Relaxed structures from a DFT study of interstitial H near the interface of amorphous Al2O3 on amorphous InGaZnO4

They can include metastable forms and reference structures, such as a clean host or a free molecule. Learned potentials proposed many of the starting structures, and made any amorphous part.

A periodic cell (Al52Ga20HIn20O158Zn20, charge +1), relaxed in r2SCAN:
271
Lattice="11 0 0 0 11 0 0 0 25.6374" pbc="T T T"
O 7.566 9.499 0.234
O 0.272 9.917 0.232
Ga 8.286 3.765 0.341
In 2.545 3.954 0.542
O 5.678 7.176 0.636
Zn 6.96 0.276 0.705
Zn 3.548 0.549 0.7
Ga 5.671 5.299 1.111
O 8.953 5.338 1.114
In 3.558 7.518 1.089
O 1.379 7.725 1.137
In 9.407 9.093 1.06
O 5.838 3.231 1.192
In 10.937 6.147 1.195
O 3.819 5.392 1.337
O 9.072 2.661 1.615
O 3.337 9.809 1.592
O 0.398 0.963 1.743
O 3.072 2.203 1.662
Zn 10.975 2.885 1.656
Zn 1.458 9.653 1.844
O 0.919 4.465 2.192
O 5.809 0.29 2.349
O 9.636 7.551 2.542
O 8.781 10.611 2.454
Ga 5.783 2.119 2.591
O 6.379 5.56 2.881
Zn 8.435 5.826 2.979
Ga 10.356 0.3 3.093
O 4.289 7.698 3.092
Ga 2.832 2.025 3.459
Zn 8.846 2.88 3.522
O 0.391 9.729 3.498
In 4.262 9.877 3.493
O 1.038 6.712 3.703
O 7.155 2.088 3.826
O 4.583 2.685 3.906
Zn 4.973 4.698 3.998
Ga 1.323 4.871 3.99
Ga 10.727 7.984 3.981
In 7.366 10.921 4.132
O 2.896 0.355 4.16
O 9.352 4.554 4.263
Zn 2.861 7.118 4.275
In 6.022 7.325 4.304
O 1.613 3.006 4.372
O 10.095 1.468 4.484
O 6.016 9.389 4.464
O 3.19 5.19 4.582
O 7.924 6.892 4.996
Zn 1.592 10.189 5.043
O 2.946 8.832 5.13
Ga 5.703 2.424 5.516
O 6.166 4.231 5.537
O 8.762 10.056 5.465
Zn 0.115 2.953 5.674
O 10.648 8.128 5.781
O 6.572 0.889 5.94
O 0.838 4.912 5.914
In 8.273 4.987 5.969
O 5.047 6.828 6.131
In 2.778 4.061 6.41
In 9.757 0.543 6.475
O 4.128 2.338 6.599
In 8.655 8.239 6.59
O 0.813 10.753 6.731
Zn 0.274 6.538 6.75
In 3.863 8.296 6.939
O 9.709 2.625 7.022
Zn 2.723 0.936 7.111
O 1.483 2.525 7.183
O 4.123 10.403 7.315
Zn 5.643 5.393 7.369
O 9.387 6.305 7.393
O 1.733 7.686 7.611
In 6.333 10.818 7.665
O 7.413 4.427 7.794
O 7.024 8.812 7.793
Ga 0.8 9.296 7.892
O 3.996 4.52 8.05
O 8.42 0.406 8.129
In 8.073 2.545 8.495
O 6.065 1.868 8.635
Ga 4.404 2.713 8.552
O 10.102 9.047 8.62
In 0.238 3.042 8.809
Zn 8.516 5.511 9.024
O 4.18 8.327 9.049
O 3.314 1.174 9.135
Ga 3.857 10.225 9.223
O 5.929 6.112 9.263
O 1.936 9.768 9.348
O 10.927 1.119 9.566
O 9.418 3.799 9.628
Zn 2.25 7.619 9.577
In 6.294 8.146 9.648
O 5.679 10.386 9.82
O 1.73 3.88 9.974
In 9.342 10.901 9.965
Zn 1.625 0.514 10.133
Ga 9.981 7.887 10.122
O 8.312 7.06 10.224
Ga 4.687 5.275 10.313
O 4.566 3.406 10.377
O 0.49 6.921 10.361
Zn 6.098 1.272 10.544
O 8.053 1.481 10.579
O 3.201 6.409 10.754
Ga 2.903 2.977 11.167
O 9.746 9.353 11.294
In 1.268 5.334 11.548
O 2.193 1.386 11.715
In 9.183 2.833 11.678
O 3.398 9.36 11.815
Zn 7.516 6.251 11.936
O 5.437 5.92 12
Ga 4.23 7.501 11.966
O 5.909 8.47 11.953
O 10.96 3.701 12.132
O 5.236 1.215 12.238
Zn 5.032 10.319 12.348
O 8.142 4.524 12.395
O 2.866 4.22 12.498
O 10.15 1.119 12.781
Ga 0.973 1.285 13.071
Ga 9.812 8.895 13.079
O 8.318 7.698 13.225
Ga 2.308 9.139 13.312
Zn 4.368 4.874 13.413
O 0.579 8.265 13.38
O 3.273 7.364 13.508
O 0.676 5.574 13.638
Ga 5.948 2.035 13.679
Ga 6.713 8.422 13.743
O 7.806 2.185 13.793
Al 0.035 3.982 13.873
O 1.527 10.756 13.93
O 5.891 3.838 13.998
O 6.265 10.169 14.05
Al 7.774 4.048 14.051
O 1.031 2.608 14.325
Al 0.71 6.971 14.607
O 9.501 9.908 14.56
In 9.325 1.038 14.77
O 9.511 3.879 14.806
O 7.477 5.53 15.096
O 3.123 9.236 15.111
O 5.783 7.592 15.239
O 4.139 5.705 15.333
Al 3.65 7.513 15.321
O 5.34 1.447 15.371
O 10.256 7.236 15.548
Al 6.197 10.921 15.643
Al 1.954 10.436 15.667
O 3.092 3.407 15.835
Al 5.823 5.704 15.837
O 1.993 6.775 15.758
Al 8.725 6.468 15.99
Al 9.855 8.961 16.021
Al 1.428 2.525 16.084
Al 2.495 5.056 16.108
O 7.848 0.256 16.204
O 2.274 1.001 16.304
O 10.565 1.863 16.401
Al 4.612 2.754 16.405
O 0.728 4.26 16.36
O 8.232 8.197 16.362
O 0.467 9.666 16.394
Al 9.899 3.573 16.629
O 5.755 4.101 16.76
O 5.546 9.756 16.782
Al 6.543 8.225 16.896
O 8.113 2.795 17.104
O 8.994 5.151 17.168
O 3.993 7.673 17.297
O 6.672 6.357 17.438
Al 7.354 4.342 17.452
Al 7.93 1.154 17.717
O 2.73 10.162 17.708
Al 4.205 9.325 17.838
O 4.305 1.946 17.931
O 2.617 5.222 17.88
O 1.554 2.532 18.1
Al 0.983 9.569 18.108
Al 2.651 1.048 18.15
Al 2.772 6.887 18.346
O 10.313 3.471 18.497
Al 1.163 4.309 18.496
O 6.511 0.596 18.639
O 1.393 7.937 18.586
O 10.18 9.061 18.598
O 9.329 0.815 18.74
Al 10.909 1.78 18.69
O 6.779 8.577 18.678
O 0.854 0.181 18.867
O 0.128 5.744 18.859
Al 7.205 6.929 19.14
Al 9.523 4.991 19.203
O 7.631 4.397 19.257
Al 10.693 7.416 19.278
O 8.905 6.737 19.35
Al 5.117 1.535 19.471
H 7.452 3.504 19.62
O 4.575 9.356 19.63
Al 9.481 10.306 19.662
Al 6.388 10.027 19.776
O 3.356 0.884 19.89
O 3.497 6.739 19.966
O 1.839 4.258 20.308
O 5.995 6.325 20.294
O 0.426 1.903 20.487
O 6.01 2.869 20.471
O 7.987 10.2 20.518
Al 0.952 0.189 20.751
Al 4.854 7.757 20.758
O 5.585 0.39 20.872
O 2.054 9.755 20.853
Al 5.971 4.662 20.989
O 9.767 4.687 20.954
Al 2.885 5.484 21.038
O 0.078 7.467 21.005
Al 3.744 10.46 20.954
O 10.422 10.365 21.108
O 6.234 8.736 21.433
Al 1.278 3.031 21.462
O 4.289 4.577 21.686
Al 0.04 5.785 21.828
Al 1.638 8.184 21.783
Al 6.585 1.654 21.87
O 3.625 8.278 22.006
Al 7.581 9.622 22.142
O 1.812 6.309 22.158
O 8.242 2.36 22.271
O 7.155 4.876 22.342
Al 8.857 4.232 22.42
O 2.655 2.453 22.505
O 0.99 0.439 22.562
O 0.457 4.016 22.653
O 3.869 10.947 22.758
Al 10.587 10.241 22.898
O 6.945 0.099 23.01
Al 4.075 3.366 22.979
O 9.039 9.086 23.01
O 5.58 2.442 23.132
O 9.741 5.949 23.081
Al 2.457 0.849 23.319
O 0.741 8.844 23.282
O 5.023 6.438 23.539
Al 4.135 7.905 23.636
Al 6.573 5.782 23.771
Al 9.265 7.473 23.782
Al 5.327 10.822 23.775
Al 8.719 1.761 23.895
O 9.986 0.546 24.201
O 9.315 3.564 24.213
O 7.571 7.181 24.23
Al 0.106 3.945 24.348
O 5.348 9.117 24.258
O 4.03 3.479 24.728
O 2.817 8.033 24.763
O 2.15 0.541 24.982
Al 5.701 2.658 25.044
Al 1.034 8.387 25.021
O 6.678 4.611 25.122
O 5.189 0.826 25.239
O 7.494 1.971 25.184
O 0.982 5.167 25.233
O 10.256 7.662 25.241
Al 6.55 8.243 25.231
O 0.58 2.583 25.354
Al 0.441 0.749 25.514

A periodic cell (Al52Ga20HIn20O158Zn20, charge +1), relaxed in r2SCAN:
271
Lattice="11 0 0 0 11 0 0 0 25.6374" pbc="T T T"
O 7.566 9.476 0.23
O 0.269 9.905 0.237
Ga 8.287 3.754 0.323
In 2.558 3.945 0.506
O 5.675 7.171 0.633
Zn 6.947 0.253 0.698
Zn 3.539 0.54 0.688
Ga 5.677 5.292 1.084
O 8.947 5.337 1.092
In 3.557 7.505 1.098
O 1.375 7.713 1.144
In 9.404 9.083 1.06
O 5.836 3.228 1.178
In 10.935 6.135 1.178
O 3.824 5.378 1.33
O 9.081 2.667 1.611
O 3.33 9.812 1.601
O 0.396 0.961 1.742
O 3.072 2.201 1.65
Zn 10.986 2.888 1.653
Zn 1.453 9.641 1.847
O 0.92 4.475 2.187
O 5.811 0.289 2.356
O 8.774 10.607 2.45
O 9.636 7.542 2.543
Ga 5.782 2.121 2.58
O 6.381 5.564 2.863
Zn 8.432 5.82 2.955
Ga 10.349 0.299 3.085
O 4.282 7.7 3.097
Ga 2.831 2.032 3.449
Zn 8.847 2.886 3.513
O 0.386 9.731 3.5
In 4.253 9.884 3.498
O 1.043 6.721 3.726
O 7.15 2.102 3.822
O 4.583 2.693 3.897
Zn 4.971 4.705 3.97
Ga 1.327 4.879 3.985
Ga 10.724 7.985 3.982
In 7.356 10.928 4.123
O 2.896 0.371 4.176
O 9.354 4.564 4.251
Zn 2.865 7.125 4.296
In 6.021 7.33 4.289
O 1.61 3.014 4.358
O 10.092 1.473 4.476
O 6.007 9.395 4.471
O 3.195 5.193 4.581
O 7.918 6.905 4.994
Zn 1.583 10.201 5.044
O 2.943 8.848 5.137
Ga 5.718 2.445 5.501
O 6.168 4.255 5.522
O 8.751 10.063 5.456
Zn 0.131 2.955 5.667
O 10.643 8.143 5.784
O 6.586 0.911 5.942
O 0.848 4.919 5.923
In 8.282 5.001 5.956
O 5.041 6.846 6.12
In 2.794 4.083 6.415
In 9.751 0.551 6.456
O 4.152 2.369 6.603
In 8.643 8.247 6.578
Zn 0.277 6.552 6.744
O 0.801 10.766 6.733
In 3.874 8.319 6.94
O 9.733 2.631 7.02
Zn 2.751 0.955 7.093
O 1.507 2.531 7.175
Zn 5.658 5.409 7.341
O 4.133 10.427 7.312
O 9.387 6.324 7.385
O 1.732 7.705 7.616
In 6.345 10.844 7.668
O 7.426 4.434 7.78
O 7.031 8.838 7.797
Ga 0.8 9.313 7.897
O 8.436 0.425 8.126
O 4.016 4.546 8.062
In 8.089 2.561 8.488
O 6.081 1.89 8.647
Ga 4.42 2.731 8.558
O 10.115 9.078 8.661
In 0.255 3.061 8.788
Zn 8.512 5.54 9.014
O 3.322 1.199 9.136
O 4.188 8.353 9.052
O 5.956 6.144 9.228
Ga 3.866 10.253 9.22
O 1.945 9.796 9.345
O 10.923 1.177 9.637
O 9.437 3.826 9.61
Zn 2.257 7.644 9.575
In 6.308 8.174 9.654
O 5.685 10.415 9.819
O 1.735 3.913 9.962
In 9.358 10.905 9.958
Zn 1.631 0.536 10.133
O 8.329 7.087 10.229
Ga 9.995 7.922 10.171
Ga 4.696 5.302 10.255
O 4.563 3.433 10.382
O 0.508 6.96 10.392
Zn 6.116 1.291 10.556
O 8.072 1.488 10.579
O 3.213 6.421 10.737
Ga 2.894 3 11.158
O 9.788 9.396 11.339
In 9.241 2.838 11.628
In 1.277 5.364 11.551
O 2.201 1.403 11.721
O 3.395 9.372 11.829
Zn 7.546 6.271 11.938
Ga 4.244 7.529 11.941
O 5.911 8.504 11.936
O 5.46 5.946 11.953
O 0.017 3.676 12.127
O 5.254 1.258 12.252
O 8.194 4.526 12.34
Zn 5.022 10.355 12.368
O 2.838 4.221 12.514
O 10.142 1.128 12.819
Ga 0.977 1.274 13.072
Ga 9.808 8.951 13.139
O 8.328 7.753 13.199
Zn 4.354 4.934 13.338
Ga 2.298 9.102 13.318
O 3.289 7.336 13.482
O 0.55 8.268 13.471
O 0.646 5.594 13.641
Ga 5.938 2.115 13.691
Ga 6.712 8.431 13.735
O 7.79 2.239 13.852
Al 0.077 3.974 13.858
O 1.538 10.744 13.919
O 5.911 3.943 13.978
Al 7.841 4.092 14.003
O 6.285 10.186 14.034
O 1.025 2.576 14.357
Al 0.663 6.951 14.679
O 9.485 9.919 14.666
In 9.311 1.058 14.793
O 9.554 3.883 14.802
O 7.542 5.609 14.949
O 3.147 9.223 15.088
O 5.761 7.564 15.175
O 5.278 1.442 15.329
O 4.147 5.683 15.317
Al 3.689 7.501 15.302
Al 5.875 5.588 15.641
Al 1.971 10.412 15.648
Al 6.158 10.925 15.621
O 10.227 7.171 15.683
O 2.018 6.77 15.755
O 3.12 3.394 15.863
Al 1.495 2.536 16.091
Al 2.55 5.065 16.113
Al 8.629 6.459 16.081
Al 9.86 8.925 16.123
O 7.752 0.454 16.221
O 2.239 0.977 16.319
O 0.782 4.286 16.3
Al 4.622 2.708 16.432
O 8.189 8.216 16.386
O 0.511 9.625 16.379
O 10.439 1.922 16.466
Al 10.087 3.716 16.59
O 5.822 4.031 16.64
O 5.557 9.718 16.744
Al 6.487 8.149 16.907
O 8.852 4.96 17.123
O 6.693 6.297 17.317
O 4.034 7.661 17.301
Al 7.181 4.413 17.673
O 2.772 10.145 17.71
Al 7.8 0.943 17.884
O 2.643 5.206 17.891
Al 4.253 9.313 17.867
O 4.316 1.895 17.953
O 1.541 2.543 18.077
O 7.526 2.674 18.095
Al 1.031 9.552 18.09
Al 2.631 1.016 18.169
Al 2.811 6.878 18.352
O 10.255 3.461 18.479
O 10.209 9.042 18.525
Al 10.854 1.759 18.634
Al 1.216 4.297 18.577
O 1.412 7.908 18.553
O 6.387 0.316 18.698
O 9.309 0.701 18.737
O 6.703 8.429 18.704
O 0.872 0.182 18.822
O 0.118 5.693 18.807
H 7.354 2.743 19.063
Al 9.476 4.995 19.222
Al 7.21 6.762 19.184
O 8.968 6.792 19.24
Al 10.732 7.382 19.23
O 7.445 4.814 19.383
Al 5.097 1.43 19.514
O 4.539 9.303 19.672
Al 9.486 10.205 19.668
O 3.333 0.845 19.915
Al 6.356 9.865 19.861
O 3.458 6.731 19.992
O 1.851 4.233 20.332
O 0.411 1.892 20.442
O 6.059 2.76 20.43
O 5.938 6.385 20.387
O 7.995 10.09 20.522
Al 0.956 0.18 20.721
Al 6.135 4.623 20.833
Al 4.825 7.735 20.795
O 2.034 9.728 20.837
O 5.561 0.33 20.945
O 9.767 4.692 20.946
O 0.115 7.423 20.968
Al 3.728 10.414 20.994
Al 2.936 5.442 21.065
O 10.44 10.329 21.092
Al 1.268 2.985 21.465
O 6.198 8.752 21.489
O 4.371 4.518 21.613
Al 0.06 5.76 21.83
Al 1.649 8.151 21.776
Al 6.6 1.625 21.858
O 3.597 8.282 22.03
O 1.83 6.262 22.174
Al 7.589 9.596 22.176
O 8.264 2.324 22.264
O 7.184 4.841 22.321
Al 8.871 4.189 22.411
O 0.99 0.452 22.532
O 2.667 2.448 22.494
O 0.424 3.966 22.64
O 3.843 10.922 22.789
Al 4.121 3.347 22.927
Al 10.604 10.225 22.888
O 6.988 0.084 23.039
O 9.061 9.062 23.015
O 5.598 2.39 23.13
O 9.774 5.931 23.088
Al 2.449 0.853 23.32
O 0.754 8.83 23.276
O 5.009 6.431 23.537
Al 6.562 5.757 23.719
Al 4.132 7.903 23.653
Al 9.269 7.446 23.784
Al 5.334 10.823 23.764
Al 8.707 1.72 23.892
O 9.996 0.525 24.195
O 9.308 3.54 24.213
O 7.564 7.161 24.2
Al 0.095 3.93 24.342
O 5.351 9.114 24.26
O 4.043 3.47 24.689
O 2.818 8.03 24.78
O 2.134 0.532 24.979
Al 5.704 2.646 25.031
Al 1.035 8.38 25.023
O 6.674 4.601 25.097
O 5.189 0.812 25.243
O 7.496 1.954 25.19
O 0.984 5.152 25.218
O 10.258 7.651 25.242
Al 6.551 8.222 25.216
O 0.579 2.574 25.352
Al 0.432 0.741 25.516

A periodic cell (Al52Ga20HIn20O158Zn20, charge -1), relaxed in r2SCAN:
271
Lattice="11 0 0 0 11 0 0 0 25.6374" pbc="T T T"
O 7.559 9.403 0.263
O 0.352 9.981 0.293
In 2.526 3.924 0.43
Ga 8.323 3.856 0.368
Zn 6.921 0.199 0.649
O 5.717 7.11 0.645
Zn 3.545 0.564 0.709
Ga 5.669 5.245 1.067
In 3.595 7.475 1.084
In 9.434 9.161 1.088
O 5.833 3.224 1.175
O 8.959 5.431 1.17
In 10.962 6.211 1.244
O 1.435 7.763 1.189
O 3.814 5.346 1.32
Zn 10.941 2.987 1.576
O 3.376 9.822 1.593
O 3.094 2.224 1.653
O 9.043 2.736 1.667
O 0.407 1.075 1.75
Zn 1.503 9.664 1.882
O 0.871 4.519 2.256
O 5.851 0.292 2.371
O 8.821 10.657 2.486
Ga 5.821 2.125 2.58
O 9.655 7.622 2.603
O 6.379 5.544 2.883
Zn 8.452 5.869 3.018
Ga 10.397 0.374 3.091
O 4.303 7.707 3.09
Ga 2.848 2.057 3.438
O 0.423 9.798 3.532
In 4.306 9.896 3.475
Zn 8.847 2.917 3.555
O 1.045 6.766 3.775
O 7.158 2.109 3.86
O 4.607 2.698 3.897
Zn 4.971 4.702 3.977
Ga 1.325 4.906 4.009
Ga 10.748 8.057 4.024
O 2.94 0.384 4.144
In 7.388 10.931 4.135
O 9.356 4.577 4.318
Zn 2.876 7.153 4.278
In 6.028 7.317 4.292
O 1.675 3.032 4.419
O 10.115 1.502 4.519
O 6.049 9.383 4.46
O 3.201 5.223 4.591
O 7.925 6.906 5.019
Zn 1.647 10.248 5.049
O 2.978 8.865 5.139
Ga 5.716 2.428 5.506
O 8.767 10.076 5.496
O 6.154 4.244 5.562
Zn 0.11 2.976 5.67
O 10.658 8.169 5.834
O 0.838 4.917 5.929
O 6.574 0.889 5.951
In 8.255 5.002 5.998
O 5.068 6.845 6.14
In 2.787 4.04 6.379
In 9.77 0.56 6.502
O 4.14 2.33 6.601
In 8.652 8.256 6.614
Zn 0.27 6.541 6.75
O 0.831 10.768 6.737
In 3.876 8.303 6.947
Zn 2.725 0.942 7.12
O 9.711 2.641 7.051
O 1.483 2.531 7.193
O 4.131 10.407 7.326
Zn 5.628 5.394 7.374
O 9.386 6.317 7.412
O 1.743 7.679 7.613
In 6.335 10.834 7.682
O 7.411 4.437 7.827
O 7.021 8.824 7.814
Ga 0.792 9.284 7.866
O 3.978 4.517 8.043
O 8.421 0.42 8.154
In 8.073 2.56 8.529
Ga 4.394 2.721 8.561
O 10.1 9.053 8.616
O 6.06 1.887 8.657
In 0.232 3.057 8.805
Zn 8.523 5.52 9.05
O 3.31 1.176 9.131
O 4.177 8.332 9.062
Ga 3.852 10.225 9.232
O 5.907 6.122 9.263
O 1.927 9.765 9.334
O 10.926 1.126 9.545
Zn 2.232 7.609 9.579
O 9.431 3.819 9.659
In 6.288 8.153 9.667
O 5.675 10.401 9.823
O 1.685 3.898 10.011
In 9.338 10.936 10.003
Zn 1.621 0.514 10.112
Ga 9.972 7.905 10.123
O 8.3 7.08 10.232
Ga 4.669 5.289 10.321
O 4.524 3.423 10.387
O 0.468 6.919 10.368
Zn 6.091 1.276 10.563
O 8.045 1.518 10.591
O 3.181 6.411 10.758
Ga 2.867 3 11.196
O 9.755 9.371 11.292
In 1.192 5.325 11.595
O 2.17 1.388 11.697
In 9.192 2.848 11.727
O 3.37 9.37 11.814
O 5.425 5.935 12
Zn 7.515 6.284 11.972
Ga 4.212 7.514 11.96
O 5.882 8.494 11.951
O 5.196 1.231 12.239
O 10.962 3.669 12.257
O 8.118 4.539 12.378
Zn 4.987 10.335 12.383
O 2.829 4.236 12.534
O 10.107 1.058 12.746
Ga 0.928 1.254 13.037
Ga 9.79 8.945 13.091
O 8.291 7.764 13.197
Ga 2.279 9.12 13.316
Zn 4.35 4.899 13.414
O 0.535 8.279 13.411
O 3.251 7.359 13.492
O 0.569 5.62 13.626
Ga 5.921 2.043 13.683
O 7.775 2.184 13.743
Ga 6.683 8.452 13.757
O 1.519 10.745 13.915
O 5.874 3.851 13.999
Al 7.755 4.065 14.038
Al 0.074 3.992 14.052
O 6.245 10.207 14.057
O 1.008 2.51 14.322
Al 0.633 6.983 14.644
O 9.483 9.948 14.576
In 9.3 1.081 14.779
O 9.439 3.79 14.82
O 7.478 5.59 15.009
O 3.114 9.236 15.093
O 5.73 7.619 15.194
O 4.13 5.702 15.323
Al 3.648 7.514 15.311
O 5.317 1.458 15.371
O 10.19 7.243 15.605
O 1.974 6.78 15.726
Al 1.949 10.435 15.661
Al 6.184 10.939 15.669
O 3.081 3.404 15.825
Al 5.836 5.692 15.796
O 0.675 4.272 16.047
Al 9.824 8.989 16.037
Al 1.414 2.519 16.073
Al 2.458 5.053 16.065
Al 8.616 6.509 16.067
O 7.824 0.319 16.221
O 2.256 1.001 16.305
O 8.181 8.281 16.341
O 10.543 1.877 16.443
Al 4.596 2.759 16.418
O 0.453 9.677 16.381
Al 9.832 3.572 16.646
O 5.753 4.103 16.754
O 5.519 9.758 16.786
Al 6.51 8.235 16.922
O 8.091 2.796 17.227
O 8.931 5.136 17.176
O 6.673 6.415 17.307
O 3.96 7.662 17.276
Al 7.288 4.301 17.604
O 2.721 10.158 17.679
Al 7.907 1.146 17.795
O 2.535 5.212 17.834
Al 4.183 9.306 17.847
O 4.299 1.925 17.93
Al 2.63 1.051 18.148
O 1.545 2.583 18.053
Al 0.971 9.594 18.098
Al 2.726 6.879 18.322
O 10.353 3.536 18.471
Al 1.168 4.315 18.63
O 1.383 7.964 18.563
O 10.204 9.105 18.615
O 6.491 0.519 18.656
O 9.353 0.778 18.725
Al 10.889 1.801 18.666
O 6.74 8.492 18.7
O 0.889 0.221 18.847
O 0.142 5.778 18.839
Al 7.189 6.765 19.135
Al 9.497 5.082 19.166
O 7.394 4.806 19.281
O 8.941 6.843 19.287
Al 10.708 7.449 19.303
Al 5.11 1.49 19.481
O 4.535 9.322 19.628
Al 9.476 10.308 19.695
Al 6.382 9.936 19.806
O 3.325 0.869 19.886
O 3.435 6.741 19.933
H 8.482 2.85 20.133
O 1.878 4.243 20.325
O 5.902 6.38 20.317
O 0.442 1.934 20.463
O 5.909 2.766 20.491
O 7.986 10.175 20.543
Al 0.979 0.208 20.741
Al 6.04 4.607 20.739
Al 4.826 7.751 20.736
O 5.534 0.301 20.869
O 9.798 4.832 20.946
O 2.06 9.748 20.876
Al 2.926 5.482 21.048
O 0.107 7.471 21.033
Al 3.751 10.456 20.956
O 10.442 10.396 21.123
O 6.218 8.726 21.423
Al 1.324 3.008 21.492
Al 8.605 3.644 21.5
O 4.344 4.575 21.622
Al 1.659 8.169 21.814
Al 6.545 1.521 21.896
Al 0.065 5.769 21.901
O 3.632 8.213 22.031
O 7.21 4.703 22.143
O 1.855 6.295 22.17
Al 7.581 9.565 22.163
O 8.236 2.113 22.401
O 1.01 0.495 22.55
O 2.738 2.441 22.466
O 0.507 3.997 22.646
O 3.848 10.89 22.776
Al 4.163 3.372 22.919
Al 10.616 10.279 22.92
O 9.076 9.087 23.035
O 6.853 10.969 23.016
O 5.61 2.383 23.147
Al 2.488 0.874 23.311
O 0.779 8.886 23.323
O 10.143 6.007 23.378
O 5.156 6.36 23.546
Al 6.721 5.638 23.611
Al 4.177 7.773 23.636
Al 9.38 7.481 23.837
Al 5.285 10.706 23.802
Al 8.797 1.826 24.055
O 7.663 7.088 24.154
O 10.056 0.568 24.272
Al 10.991 4.211 24.293
O 5.356 9.005 24.282
O 9.346 3.507 24.454
O 4.077 3.475 24.686
O 2.848 7.959 24.765
O 2.175 0.6 24.976
Al 5.737 2.604 25.021
O 6.733 4.557 25.075
Al 1.079 8.422 25.061
O 5.163 0.759 25.239
O 7.472 1.85 25.239
Al 6.604 8.113 25.185
O 0.666 2.724 25.338
O 1.01 5.262 25.294
O 10.281 7.764 25.343
Al 0.49 0.843 25.525
